Relaxed point defects in Ca2Ga2GeO7 (P21)

Each is one defect in a periodic cell, named by the atoms that it adds and removes. Nearby atoms may have rearranged, and its site needn't be the most stable one. Unless it was free, the lattice is the bulk crystal's, which may come from another functional.

O in place of one Ca atom (Ca15Ga16Ge8O57, charge +1, atomic moments summing to 0.8 μB), loosely relaxed in r2SCAN:
96
Lattice="0.096 -7.8786 -7.9035 -0.096 -7.8786 7.9035 -10.2696 0 -7.7809" pbc="T T T"
O -9.164 -8.054 -14.669
Ca -10.19 -7.689 -12.59
O -8.668 -10.069 -12.314
Ca -10.097 -11.716 -11.149
Ge -7.801 -9.336 -10.931
O -8.504 -7.713 -10.879
Ga -7.547 -6.484 -9.847
O -8.63 -10.15 -9.592
O -8.721 -5.249 -9.183
Ga -7.908 -11.651 -8.766
O -1.6 -7.912 -8.791
O -6.129 -11.706 -8.679
O -6.543 -7.335 -8.587
Ga -7.796 -3.737 -8.635
Ca -5.238 -9.471 -8.39
O -9.09 -11.167 -7.257
O -3.622 -11.176 -7.185
Ca -10.197 -5.349 -7.15
Ga -7.534 -7.74 -7.086
Ga -2.295 -7.696 -7.107
Ca -5.055 -5.166 -7.051
O -8.771 -3.352 -7.108
O -9.314 -7.605 -6.942
O -6.9 -9.436 -6.764
O -4.079 -8.037 -6.787
O -1.4 -9.154 -6.316
O -1.5 -6.388 -6.107
O -6.717 -14.454 -5.9
Ga -2.564 -10.48 -5.869
O -6.62 -6.688 -5.851
Ga -7.879 -10.602 -5.828
Ga -7.668 -2.697 -5.816
O -6.697 -11.875 -5.307
O -6.519 -4.041 -5.239
O -4.054 -13.11 -4.832
Ca -10.263 -8.051 -4.768
O -4.035 -5.599 -4.779
Ge -7.413 -5.524 -4.758
Ge -2.288 -5.508 -4.806
O -9.14 -5.383 -4.817
O -1.621 -3.877 -4.774
Ge -7.505 -13.373 -4.733
O -9.213 -13.288 -4.547
O -8.918 -10.048 -4.455
O -3.624 -9.879 -4.453
Ca -5.029 -7.834 -4.502
O -3.679 -1.956 -4.534
O -1.476 -6.195 -3.357
Ca -5.217 -11.668 -3.282
O -6.519 -5.903 -3.251
O -6.544 -13.629 -3.242
O -6.255 -9.514 -3.225
Ge -7.981 -9.377 -3.056
O -8.669 -7.753 -3.066
Ca -5.101 -3.932 -3.131
Ca 0.016 -3.943 -3.112
O -6.168 -1.617 -3.055
Ge -2.753 -1.405 -3.084
O -1.627 -13.29 -3.01
Ge -2.731 -9.505 -2.949
O -0.998 -9.463 -2.916
O -3.628 -8.044 -2.435
Ga -7.756 -6.535 -1.999
Ga -2.471 -14.493 -1.898
O -3.436 -10.763 -1.897
Ga -2.596 -6.569 -1.918
O -3.593 -2.405 -1.878
O -8.752 -10.306 -1.77
O -8.869 -5.138 -1.678
O -3.718 -5.198 -1.466
O -0.995 -3.787 -0.874
O -6.097 -11.594 -0.801
O -6.856 -7.518 -0.758
Ga -2.781 -3.723 -0.829
Ca -0.11 -9.017 -0.65
O -3.341 -13.485 -0.637
Ga -2.664 -11.796 -0.567
O -0.786 -11.425 -0.611
O -1.514 -7.077 -0.536
Ca -5.16 -9.369 -0.438
Ca -0.106 -1.663 -0.389
O -0.061 -11.945 0.537
O -3.646 -11.147 0.833
Ca -5.118 -5.259 0.763
Ga -7.595 -7.829 0.881
O -4.241 -7.62 0.942
Ga -2.454 -7.646 0.962
O -1.487 -9.197 1.36
O -6.606 -9.283 1.495
Ga -2.56 -10.463 2.138
O -1.633 -6.589 2.268
O -1.517 -3.909 2.682
Ca -5.194 -7.963 3.133
Ge -2.426 -5.344 3.246
O -1.13 -9.425 4.633
O -3.561 -7.638 4.833

O in place of one Ca atom (Ca15Ga16Ge8O57, charge -1, atomic moments summing to 0.9 μB), loosely relaxed in r2SCAN:
96
Lattice="0.096 -7.8786 -7.9035 -0.096 -7.8786 7.9035 -10.2696 0 -7.7809" pbc="T T T"
O -8.802 -10.144 -12.158
O -9.084 -5.398 -12.218
Ca -10.216 -11.842 -10.93
O -6.12 -9.459 -10.93
O -8.624 -7.783 -10.916
Ge -7.855 -9.373 -10.846
Ga -7.666 -6.536 -9.945
O -8.57 -10.071 -9.369
O -8.764 -5.319 -9.162
Ga -7.823 -11.626 -8.719
O -1.51 -7.676 -8.677
O -6.712 -7.488 -8.722
O -6.049 -11.602 -8.641
Ga -7.814 -3.832 -8.576
Ca -5.236 -9.277 -8.474
Ca -4.861 -5.302 -7.275
Ca -10.175 -5.44 -7.248
Ga -2.361 -7.773 -7.06
Ga -7.572 -7.648 -7.114
O -4.157 -7.658 -7.043
O -8.743 -3.539 -7.018
O -8.624 -11.405 -6.937
O -9.349 -7.714 -6.941
O -9.102 -0.589 -6.648
O -8.698 -12.742 -6.495
O -1.471 -9.313 -6.473
O -6.587 -9.093 -6.437
O -6.71 -6.299 -6.153
O -6.704 -14.42 -5.875
O -1.52 -6.629 -5.879
Ga -2.62 -10.552 -5.824
Ga -7.848 -2.516 -5.795
Ga -7.535 -10.396 -5.672
O -6.538 -11.763 -5.03
Ca 0.037 -8.027 -4.85
O -4.009 -5.399 -4.885
O -6.731 -3.812 -4.936
Ge -7.486 -13.262 -4.781
O -1.633 -11.697 -4.769
Ca -5.136 -7.747 -4.786
O -9.232 -5.57 -4.787
Ge -7.503 -5.393 -4.831
Ge -2.255 -5.429 -4.832
O -4.055 -13.403 -4.669
Ca -10.297 -7.855 -4.665
O -3.77 -9.76 -4.616
O -8.825 -9.874 -4.481
O -3.675 -2.067 -4.513
O -6.562 -6.087 -3.444
O -6.584 -13.74 -3.274
O -1.521 -5.795 -3.243
Ca -5.153 -3.907 -3.164
Ge -2.888 -9.299 -3.127
O -1.161 -9.142 -3.134
Ca -0.06 -3.918 -3.085
Ge -2.783 -1.508 -3.052
Ca -5.157 -11.863 -3.05
O -6.288 -9.44 -3.027
Ge -8.018 -9.383 -2.945
O -3.742 -7.762 -2.825
O -8.838 -7.828 -2.714
Ga -7.695 -6.545 -2.037
Ga -2.662 -6.524 -2.006
Ga -2.486 -14.509 -1.946
O -3.633 -10.385 -1.936
O -3.601 -2.476 -1.801
O -8.79 -10.436 -1.746
O -8.711 -5.068 -1.739
O -3.803 -5.23 -1.413
O -3.524 -13.142 -1.32
O -0.919 -11.287 -1.131
O -6.126 -11.671 -0.815
Ga -2.634 -11.577 -0.847
Ga -2.798 -3.807 -0.764
O -1.009 -3.811 -0.832
Ca -0.25 -9.144 -0.695
O -6.754 -7.283 -0.655
O -1.611 -7.235 -0.699
Ca -5.25 -9.408 -0.455
Ca -0.144 -1.604 -0.477
Ca -5.143 -5.425 0.607
O -3.615 -11.161 0.681
O -3.663 -3.587 0.842
Ga -7.58 -7.804 0.903
O -4.269 -7.676 0.931
Ga -2.487 -7.639 0.875
O -6.589 -9.284 1.506
O -1.532 -9.111 1.465
O -1.626 -6.344 1.908
Ga -2.604 -10.479 2.039
O -1.552 -11.745 2.836
Ca -5.21 -7.913 3.201
Ge -2.421 -5.45 3.218
O -1.454 -6.041 4.608
O -1.15 -9.489 4.771
O -3.682 -7.811 5.028

O in place of one Ca atom (Ca15Ga16Ge8O57, charge -3, atomic moments summing to 0.9 μB), loosely relaxed in r2SCAN:
96
Lattice="0.096 -7.8786 -7.9035 -0.096 -7.8786 7.9035 -10.2696 0 -7.7809" pbc="T T T"
Ca -10.151 -7.881 -12.621
O -8.817 -10.065 -12.259
O -9.143 -5.467 -12.256
O -8.504 -7.802 -10.962
Ca -10.172 -11.705 -10.936
O -6.088 -9.498 -10.936
Ge -7.837 -9.439 -10.89
Ga -7.643 -6.537 -9.96
O -8.63 -10.232 -9.552
O -8.77 -5.37 -9.115
O -1.558 -7.687 -8.727
O -6.719 -7.511 -8.7
O -6.161 -11.614 -8.621
Ga -7.797 -3.876 -8.584
Ga -7.987 -11.737 -8.449
Ca -5.311 -9.401 -8.333
Ca -4.868 -5.311 -7.289
Ca -10.16 -5.436 -7.206
O -3.646 -11.322 -7.086
O -8.889 -10.858 -7.085
Ga -2.386 -7.765 -7.092
Ga -7.547 -7.627 -7.063
O -4.181 -7.671 -7.027
O -8.735 -3.562 -7.032
O -8.03 -13.365 -6.889
O -9.325 -7.655 -6.853
O -9.062 -0.613 -6.679
O -1.479 -9.292 -6.536
O -6.599 -9.028 -6.275
O -6.706 -6.225 -6.155
O -1.549 -6.614 -5.912
Ga -7.889 -2.418 -5.889
Ga -2.613 -10.509 -5.828
Ga -7.735 -10.39 -5.79
O -6.551 -14.532 -5.65
O -6.644 -11.733 -5.17
O -1.456 -3.92 -5.013
Ge -7.579 -13.253 -4.871
O -1.525 -11.684 -4.917
O -6.772 -3.735 -4.921
Ca -5.163 -7.748 -4.754
O -9.235 -5.555 -4.782
Ge -2.283 -5.471 -4.798
O -4.032 -5.436 -4.843
Ge -7.512 -5.329 -4.828
O -4.019 -13.207 -4.711
O -3.771 -9.765 -4.594
Ca -10.267 -7.821 -4.607
O -3.654 -2.188 -4.483
O -8.852 -9.836 -4.417
O -6.584 -6.064 -3.446
O -1.15 -9.178 -3.259
O -6.709 -13.469 -3.227
Ca -5.241 -11.74 -3.172
O -1.522 -5.87 -3.23
Ge -2.863 -9.297 -3.112
Ca 0.01 -4.008 -3.11
Ca -5.248 -3.909 -3.068
Ge -2.768 -1.537 -3.053
Ge -8.015 -9.385 -2.912
O -6.28 -9.431 -2.943
O -3.735 -7.773 -2.777
O -8.825 -7.833 -2.622
Ga -2.498 -14.501 -2.006
Ga -7.694 -6.492 -1.992
O -3.651 -10.391 -1.947
Ga -2.635 -6.551 -1.937
O -8.747 -5.05 -1.781
O -3.621 -2.429 -1.77
O -8.781 -10.477 -1.74
O -3.55 -13.188 -1.308
O -3.773 -5.243 -1.344
O -0.976 -11.304 -1.163
Ga -2.679 -11.604 -0.874
O -6.11 -11.652 -0.779
O -1.028 -3.832 -0.813
O -1.566 -7.354 -0.692
O -6.693 -7.241 -0.652
Ga -2.814 -3.773 -0.739
Ca -5.303 -9.348 -0.516
Ca -0.14 -1.609 -0.51
Ca -0.055 -9.354 -0.418
O -3.587 -11.209 0.701
Ca -5.22 -5.34 0.71
O -4.233 -7.722 0.935
Ga -2.452 -7.69 0.886
Ga -7.602 -7.621 0.922
O -6.599 -9.234 1.425
O -1.511 -9.135 1.57
O -1.629 -6.37 1.916
Ga -2.569 -10.54 2.053
Ca -5.199 -8.171 3.111
Ge -2.387 -5.393 3.191
O -1.446 -5.955 4.608
O -1.134 -9.531 4.822
O -3.587 -7.792 4.833

O in place of one Ga atom (Ca16Ga15Ge8O57, charge +1), loosely relaxed in r2SCAN:
96
Lattice="0.096 -7.8786 -7.9035 -0.096 -7.8786 7.9035 -10.2696 0 -7.7809" pbc="T T T"
Ca -10.159 -7.83 -12.687
Ge -7.826 -9.362 -11.123
O -8.488 -7.723 -11.018
Ca -10.155 -3.951 -10.735
O -8.673 -10.287 -9.863
Ga -7.649 -6.584 -9.807
O -8.822 -13.042 -9.271
O -8.979 -5.516 -9.136
O -6.069 -11.555 -8.708
Ga -7.855 -11.54 -8.728
O -1.689 -7.509 -8.7
O -6.707 -7.56 -8.596
O -7.786 -3.96 -8.422
O -6.508 -4.084 -8.297
Ca -5.17 -9.411 -8.18
Ca -10.12 -13.145 -7.205
O -8.815 -11.092 -7.2
O -8.455 -3.799 -7.156
O -3.635 -11.141 -7.135
Ca -10.249 -5.489 -7.142
O -9.356 -15.515 -7.045
Ga -7.545 -7.773 -6.962
Ga -2.396 -7.687 -7.019
Ca -4.881 -5.442 -6.923
O -9.328 -7.792 -6.825
O -4.171 -7.724 -6.801
O -1.414 -9.129 -6.372
O -6.598 -9.225 -6.266
O -1.504 -6.328 -6.093
O -6.689 -6.531 -5.864
Ga -7.459 -2.67 -5.91
Ga -7.743 -10.577 -5.82
Ga -2.518 -10.486 -5.847
O -6.74 -14.627 -5.686
O -6.609 -11.949 -5.329
O -6.435 -3.954 -5.141
O -4.043 -13.207 -4.893
O -9.243 -13.292 -4.843
O -9.159 -5.231 -4.752
O -1.453 -3.872 -4.806
Ge -7.514 -13.368 -4.702
Ca -10.262 -8.167 -4.705
Ge -2.226 -5.465 -4.709
Ge -7.436 -5.391 -4.727
O -8.735 -2.006 -4.748
Ca -5.126 -7.943 -4.642
O -3.965 -5.561 -4.647
O -3.641 -9.914 -4.461
O -3.645 -2.105 -4.503
O -8.8 -10.128 -4.363
Ca -5.113 -11.745 -3.347
O -1.356 -6.132 -3.299
O -6.199 -1.637 -3.305
O -6.591 -5.768 -3.201
O -6.769 -13.404 -3.075
O -1.653 -13.445 -3.106
Ca -0.011 -11.784 -3.146
Ca -5.101 -3.876 -3.062
Ge -2.777 -1.44 -3.078
O -1.058 -9.461 -2.998
Ge -2.79 -9.415 -2.959
O -8.603 -7.74 -3.028
O -6.235 -9.537 -2.917
Ge -7.986 -9.42 -2.922
O -3.642 -7.885 -2.583
Ga -2.758 -14.402 -1.968
Ga -7.782 -6.46 -1.967
Ga -2.523 -6.539 -1.911
O -3.675 -10.454 -1.802
O -3.587 -2.341 -1.784
O -8.876 -10.16 -1.618
O -3.652 -5.189 -1.39
O -3.889 -13.177 -1.225
O -1.03 -11.624 -0.787
Ca -5.209 -8.881 -0.768
Ga -2.765 -3.689 -0.758
O -0.976 -3.724 -0.777
Ga -2.816 -11.727 -0.728
O -1.47 -7.223 -0.584
O -6.723 -7.087 -0.618
Ca -0.253 -1.375 -0.609
Ca -0.111 -9.402 -0.52
Ca -5.155 -5.271 0.716
Ga -7.669 -7.718 0.848
O -3.648 -11.435 0.892
Ga -2.408 -7.726 0.918
O -4.194 -7.623 0.886
O -6.656 -9.274 1.106
O -1.526 -9.282 1.417
Ga -2.587 -10.599 2.096
O -1.574 -6.637 2.184
O -1.51 -3.946 2.663
Ca -5.137 -8.09 3.011
Ge -2.407 -5.412 3.156
O -1.136 -9.377 4.837
O -3.641 -7.71 4.769

O in place of one Ga atom (Ca16Ga15Ge8O57, charge +3), loosely relaxed in r2SCAN:
96
Lattice="0.096 -7.8786 -7.9035 -0.096 -7.8786 7.9035 -10.2696 0 -7.7809" pbc="T T T"
Ca -10.169 -7.777 -12.622
O -8.608 -9.641 -12.533
O -6.085 -9.309 -10.986
Ge -7.817 -9.227 -10.98
O -8.542 -7.608 -10.722
O -8.684 -10.248 -9.815
Ga -7.34 -6.561 -9.807
O -8.853 -13.024 -9.323
O -8.595 -5.201 -9.056
Ga -7.866 -11.546 -8.734
O -6.078 -11.541 -8.698
O -1.615 -7.587 -8.708
O -6.57 -4.38 -8.622
O -6.54 -7.403 -8.453
O -7.826 -4.165 -8.498
Ca -5.136 -9.419 -8.176
Ca -10.163 -13.128 -7.213
O -8.841 -11.108 -7.206
O -9.408 -15.45 -7.066
O -3.589 -11.203 -7.131
Ga -2.336 -7.755 -7.031
Ca -4.827 -5.54 -7.037
O -9.315 -7.696 -6.871
Ga -7.53 -7.744 -6.924
O -4.114 -7.78 -6.803
O -1.342 -9.179 -6.38
O -6.615 -9.211 -6.263
O -8.883 -4.125 -6.196
O -1.513 -6.367 -6.098
Ga -7.73 -10.602 -5.857
Ga -2.464 -10.519 -5.861
O -6.645 -6.495 -5.835
Ga -7.649 -2.653 -5.844
O -6.784 -14.744 -5.678
O -6.588 -11.997 -5.425
O -6.369 -3.775 -5.114
O -1.502 -3.887 -4.982
O -3.994 -13.301 -4.882
O -8.973 -4.861 -4.914
Ge -7.498 -13.402 -4.764
O -9.227 -13.28 -4.788
Ge -2.279 -5.468 -4.768
Ca -5.083 -7.985 -4.672
O -4.017 -5.555 -4.713
Ge -7.193 -5.283 -4.714
O -3.617 -9.92 -4.513
O -3.668 -2.09 -4.47
O -8.798 -10.144 -4.401
Ca -5.07 -11.699 -3.52
O -1.403 -6.055 -3.321
O -6.629 -13.441 -3.189
Ca 0.021 -3.86 -3.169
O -1.517 -13.501 -3.121
Ca -0.105 -11.652 -3.05
O -6.609 -5.68 -3.122
Ge -2.731 -1.459 -3.072
O -6.232 -9.58 -2.961
Ge -7.972 -9.448 -2.957
Ge -2.81 -9.408 -2.989
O -1.078 -9.409 -2.993
O -8.608 -7.769 -3.039
Ca -5.07 -3.772 -3.013
O -3.689 -7.889 -2.636
Ga -2.623 -14.411 -1.951
Ga -2.585 -6.541 -1.968
O -3.699 -10.489 -1.884
Ga -7.82 -6.478 -1.947
O -3.527 -2.341 -1.759
O -8.835 -10.308 -1.678
O -3.673 -5.184 -1.396
O -3.789 -13.241 -1.195
O -1.06 -11.582 -0.812
O -0.933 -3.791 -0.835
Ga -2.728 -3.717 -0.763
Ga -2.852 -11.697 -0.746
Ca -5.263 -9.012 -0.729
O -1.529 -7.232 -0.628
O -6.737 -7.104 -0.626
Ca -0.195 -1.42 -0.595
Ca -0.131 -9.362 -0.538
Ca -0.14 -5.57 0.495
Ca -5.149 -5.315 0.629
O -3.789 -11.333 0.804
O -6.987 -9.464 0.845
Ga -7.727 -7.756 0.805
O -4.252 -7.684 0.9
Ga -2.465 -7.736 0.894
O -1.573 -9.29 1.392
Ga -2.708 -10.578 2.042
O -1.543 -6.645 2.128
O -1.477 -3.961 2.723
Ca -0.049 -8.294 3.012
Ca -5.069 -7.932 3.132
Ge -2.353 -5.452 3.171
O -1.09 -9.486 4.785
O -3.501 -7.705 4.774

O in place of one Ga atom (Ca16Ga15Ge8O57, charge -1), relaxed in r2SCAN:
96
Lattice="0.096 -7.8786 -7.9035 -0.096 -7.8786 7.9035 -10.2696 0 -7.7809" pbc="T T T"
Ge -7.792 -9.448 -11.202
O -8.363 -7.779 -11.245
Ca -10.085 -4.077 -10.645
O -8.67 -10.27 -9.872
Ga -7.817 -6.591 -9.855
O -9.297 -5.756 -9.359
O -8.794 -13.044 -9.253
O -6.072 -11.583 -8.698
Ga -7.861 -11.52 -8.723
O -6.804 -7.595 -8.687
Ca -5.214 -9.365 -8.311
O -7.154 -4.369 -8.233
O -6.031 -3.514 -8.081
Ca -10.111 -5.494 -7.33
Ca -10.121 -13.168 -7.245
O -8.811 -11.083 -7.19
O -8.204 -4.034 -7.193
O -3.637 -11.143 -7.133
Ga -2.407 -7.617 -7.059
O -9.372 -15.501 -7.004
Ga -7.546 -7.753 -7.013
Ca -4.981 -5.319 -7.003
O -4.188 -7.68 -6.897
O -9.325 -7.786 -6.824
O -1.464 -9.085 -6.408
O -6.588 -9.21 -6.34
O -1.513 -6.272 -6.104
Ga -7.446 -2.769 -6.042
O -6.691 -6.541 -5.881
O -6.684 -14.44 -5.765
Ga -7.756 -10.511 -5.803
Ga -2.557 -10.435 -5.839
O -6.609 -11.837 -5.23
O -1.443 -11.721 -5.143
O -6.424 -3.967 -5.079
O -9.237 -13.247 -4.874
O -4.022 -13.195 -4.85
Ca 0.055 -7.832 -4.868
O -8.726 -2.217 -4.756
Ge -7.51 -13.293 -4.687
Ca -10.248 -7.958 -4.663
Ca -5.161 -7.948 -4.681
O -4.007 -5.546 -4.665
Ge -2.27 -5.453 -4.715
O -9.178 -5.373 -4.689
Ge -7.446 -5.405 -4.741
O -1.498 -3.856 -4.631
O -3.648 -2.032 -4.552
O -8.838 -10.02 -4.392
O -3.693 -9.922 -4.446
O -1.423 -6.232 -3.356
O -1.518 -13.64 -3.251
Ca 0.014 -11.781 -3.189
Ca -5.144 -11.745 -3.207
O -6.603 -5.82 -3.209
O -6.161 -1.71 -3.211
O -6.8 -13.421 -3.059
O -1.091 -9.422 -3.087
Ca -5.114 -3.932 -3.062
Ge -2.819 -1.421 -3.083
Ge -2.823 -9.372 -2.967
Ge -8.043 -9.458 -2.871
O -6.281 -9.511 -2.94
O -8.678 -7.77 -2.905
O -3.727 -7.86 -2.669
Ga -2.705 -14.383 -2.037
Ga -7.777 -6.488 -1.951
Ga -2.563 -6.591 -1.944
O -3.585 -2.409 -1.821
O -3.635 -10.366 -1.725
O -8.872 -10.282 -1.6
O -3.823 -13.092 -1.39
O -3.619 -5.22 -1.34
O -0.972 -11.616 -0.903
O -1.702 -15.238 -0.783
Ga -2.755 -11.704 -0.751
Ca -5.369 -9.062 -0.668
O -1.569 -7.448 -0.683
Ga -2.746 -3.698 -0.74
O -0.965 -3.674 -0.745
Ca -0.215 -1.341 -0.687
O -6.749 -7.16 -0.603
Ca -0.1 -9.364 -0.524
Ca -5.151 -5.268 0.745
O -3.421 -11.581 0.949
Ga -2.453 -7.756 0.893
Ga -7.685 -7.66 0.921
O -4.239 -7.678 0.922
O -6.679 -9.147 1.377
O -1.492 -9.249 1.471
O -1.584 -6.497 1.968
Ga -2.509 -10.588 2.153
Ca -5.22 -8.069 3.054
Ge -2.379 -5.376 3.089
O -1.188 -9.209 4.841
O -3.772 -7.737 4.905

O in place of one Ga atom (Ca16Ga15Ge8O57, charge -3), loosely relaxed in r2SCAN:
96
Lattice="0.096 -7.8786 -7.9035 -0.096 -7.8786 7.9035 -10.2696 0 -7.7809" pbc="T T T"
O -9.143 -7.808 -14.815
Ca -10.065 -7.807 -12.386
O -9.204 -5.614 -12.431
O -8.722 -9.859 -12.285
Ca -10.227 -3.883 -11.057
O -6.187 -9.44 -10.768
Ca -10.212 -11.921 -10.736
Ge -7.939 -9.478 -10.705
O -8.689 -7.899 -10.458
Ga -7.594 -6.489 -9.994
O -8.663 -10.679 -9.623
O -8.721 -5.264 -9.197
Ga -7.845 -3.706 -8.71
Ca -5.39 -9.198 -8.482
O -6.579 -7.07 -8.54
Ga -7.719 -11.827 -8.402
O -7.559 -9.666 -7.716
Ca -10.21 -13.618 -7.393
Ca -10.219 -5.506 -7.416
Ca -5.048 -5.428 -7.318
O -8.728 -3.2 -7.15
Ga -2.384 -7.86 -7.111
O -4.162 -7.701 -7.065
Ga -7.619 -7.599 -7.093
Ca -9.758 -10.02 -6.857
O -1.519 -9.456 -6.818
O -8.508 -12.115 -6.705
O -9.365 -7.582 -6.721
O -6.713 -9.194 -6.53
O -6.683 -13.99 -6.062
O -1.485 -6.685 -5.952
Ga -2.531 -10.608 -5.854
O -6.713 -6.432 -5.904
Ga -7.724 -2.511 -5.777
Ge -7.757 -12.865 -5.086
O -6.656 -3.826 -5.008
O -4.004 -5.51 -4.93
Ge -2.265 -5.494 -4.889
O -1.579 -11.667 -4.677
O -3.66 -9.693 -4.715
Ca -5.144 -7.799 -4.657
Ge -7.468 -5.38 -4.686
O -9.287 -9.885 -4.642
O -9.196 -5.345 -4.573
O -4.027 -13.365 -4.524
Ca -10.298 -7.758 -4.467
O -3.72 -2.233 -4.318
O -7.134 -11.42 -4.249
O -6.649 -13.877 -3.491
Ge -7.914 -9.702 -3.503
O -1.427 -5.886 -3.364
O -1.093 -9.23 -3.295
O -6.227 -9.26 -3.168
Ge -2.8 -9.348 -3.173
O -6.524 -5.897 -3.249
Ca -5.28 -11.93 -3.02
O -8.602 -7.968 -2.998
Ca -5.189 -3.876 -3.026
Ge -2.865 -1.5 -2.923
O -3.67 -15.675 -2.811
O -3.643 -7.828 -2.741
O -3.529 -10.474 -2.006
O -8.714 -10.422 -2.012
Ga -7.66 -6.76 -2.026
Ga -2.532 -6.534 -2.042
Ga -2.591 -14.448 -1.936
O -3.667 -5.16 -1.615
O -3.603 -2.361 -1.55
O -3.648 -13.132 -1.254
O -8.765 -5.457 -1.297
O -0.919 -3.805 -1.01
O -6.14 -11.588 -0.792
O -6.053 -3.915 -0.836
Ga -2.694 -3.803 -0.77
O -1.499 -15.229 -0.706
O -0.925 -11.75 -0.676
Ga -2.71 -11.59 -0.745
O -6.6 -7.386 -0.655
Ca -0.012 -1.561 -0.651
O -1.536 -7.041 -0.632
Ca -5.25 -9.354 -0.477
Ca -5.025 -5.576 0.341
O -3.742 -11.052 0.702
Ga -2.359 -7.657 0.876
Ga -7.554 -7.573 0.927
O -3.401 -3.952 0.928
O -4.16 -7.711 0.952
O -1.571 -9.145 1.644
O -6.656 -9.039 1.654
O -1.577 -6.346 1.979
Ga -2.752 -10.469 2.113
O -1.582 -11.817 2.633
Ge -2.401 -5.406 3.222
Ca -5.38 -7.588 3.321
O -1.495 -6.014 4.667
O -1.235 -9.399 4.921

O in place of one Ga atom (Ca16Ga15Ge8O57, charge +2, atomic moments summing to 0.9 μB), loosely relaxed in r2SCAN:
96
Lattice="0.096 -7.8786 -7.9035 -0.096 -7.8786 7.9035 -10.2696 0 -7.7809" pbc="T T T"
Ca -10.141 -7.754 -12.662
O -8.603 -9.633 -12.572
Ge -7.808 -9.225 -11.018
Ca -10.179 -3.799 -10.888
O -8.498 -7.597 -10.797
O -8.675 -10.243 -9.844
Ga -7.34 -6.543 -9.797
O -8.843 -13.011 -9.32
O -8.609 -5.237 -9.052
Ga -7.853 -11.525 -8.748
O -6.067 -11.536 -8.7
O -1.69 -7.652 -8.734
O -6.494 -4.611 -8.574
O -6.603 -7.562 -8.517
O -7.748 -4.26 -8.446
Ca -5.128 -9.426 -8.144
Ca -10.133 -13.104 -7.202
O -8.83 -11.07 -7.225
O -9.414 -15.433 -7.09
O -3.569 -11.176 -7.124
Ga -2.353 -7.735 -7.029
Ca -4.815 -5.48 -6.963
Ga -7.532 -7.774 -6.936
O -9.318 -7.703 -6.859
O -4.127 -7.76 -6.774
O -1.343 -9.146 -6.351
O -6.603 -9.222 -6.236
O -8.9 -4.155 -6.159
O -1.517 -6.327 -6.127
Ga -7.653 -2.677 -5.866
Ga -7.742 -10.601 -5.848
Ga -2.456 -10.494 -5.844
O -6.663 -6.511 -5.843
O -6.805 -14.767 -5.685
O -6.617 -12.014 -5.446
O -6.361 -3.814 -5.171
O -4.012 -13.258 -4.911
O -1.474 -3.875 -4.921
Ge -7.505 -13.423 -4.769
O -9.235 -13.274 -4.818
Ca -10.302 -8.262 -4.768
Ge -2.247 -5.462 -4.75
O -8.984 -4.85 -4.846
Ca -5.102 -7.981 -4.656
O -3.987 -5.543 -4.668
Ge -7.217 -5.294 -4.728
O -3.62 -9.902 -4.496
O -3.662 -2.109 -4.48
O -8.803 -10.133 -4.402
Ca -5.113 -11.666 -3.536
O -1.386 -6.115 -3.328
O -6.629 -13.448 -3.205
O -6.178 -1.505 -3.175
O -1.567 -13.503 -3.115
O -8.581 -7.698 -3.128
O -6.606 -5.644 -3.133
Ge -2.748 -1.449 -3.075
Ca -0.111 -11.669 -3.02
O -6.245 -9.53 -2.985
Ge -2.817 -9.42 -2.963
Ca -5.078 -3.766 -3.029
Ge -7.999 -9.406 -2.947
O -1.084 -9.427 -2.945
O -3.688 -7.906 -2.576
Ga -2.672 -14.429 -1.959
Ga -7.813 -6.463 -1.968
Ga -2.573 -6.541 -1.959
O -3.717 -10.527 -1.888
O -3.546 -2.334 -1.765
O -8.863 -10.198 -1.671
O -3.661 -5.18 -1.393
O -3.785 -13.262 -1.133
O -1.056 -11.585 -0.791
Ca -5.278 -9.001 -0.751
O -0.936 -3.778 -0.836
Ga -2.728 -3.7 -0.764
Ga -2.844 -11.714 -0.74
O -1.52 -7.223 -0.617
O -6.743 -7.105 -0.639
Ca -0.198 -1.405 -0.612
Ca -0.125 -9.369 -0.529
Ca -0.102 -5.567 0.469
Ca -5.155 -5.306 0.636
O -3.746 -11.328 0.824
Ga -7.739 -7.773 0.791
O -6.961 -9.458 0.865
O -4.246 -7.683 0.888
Ga -2.457 -7.726 0.897
O -1.556 -9.271 1.404
Ga -2.66 -10.579 2.06
O -1.553 -6.617 2.129
O -1.492 -3.937 2.762
Ca -5.097 -8.006 3.089
Ge -2.375 -5.433 3.17
O -3.555 -7.7 4.74
O -1.112 -9.447 4.778
